Relaxed surfaces of CaON2Zr2 (I4/mmm)

Miller indices refer to the conventional cell with roughly a = 3.3 Å, c = 14.4 Å. A slab's termination, or an adsorbate's site, needn't be the most stable one. Unless it was free, the lattice is the bulk crystal's, which may come from another functional.

A (001) slab with CaO beyond the crystal's formula (Ca3N4O3Zr4), relaxed in r2SCAN:
14
Lattice="3.2544 0 0 0 3.2544 0 0 0 29.2007" pbc="T T F"
Ca 1.627 1.627 7.466
O 0 0 7.678
Zr 0 0 9.927
N 1.627 1.627 9.886
N 0 0 12.201
Zr 1.627 1.627 12.162
Ca 0 0 14.6
O 1.627 1.627 14.6
N 0 0 17
Zr 1.627 1.627 17.039
Zr 0 0 19.274
N 1.627 1.627 19.314
O 0 0 21.523
Ca 1.627 1.627 21.735

A (001) slab with Ca2 beyond the crystal's formula (Ca6N8O4Zr8), relaxed in r2SCAN:
26
Lattice="4.6024 0 0 0 4.6024 0 0 0 29.2007" pbc="T T F"
Ca 2.301 0 7.407
Ca 0 2.301 7.407
O 0 0 7.624
Zr 0 0 9.888
N 2.301 0 9.87
N 0 2.301 9.87
Zr 2.301 2.301 9.994
Zr 2.301 0 12.148
Zr 0 2.301 12.148
N 0 0 12.187
N 2.301 2.301 12.214
Ca 0 0 14.6
O 2.301 0 14.6
O 0 2.301 14.6
Ca 2.301 2.301 14.6
N 0 0 17.014
N 2.301 2.301 16.987
Zr 2.301 0 17.053
Zr 0 2.301 17.053
Zr 2.301 2.301 19.207
Zr 0 0 19.313
N 2.301 0 19.331
N 0 2.301 19.331
O 0 0 21.576
Ca 2.301 0 21.794
Ca 0 2.301 21.794
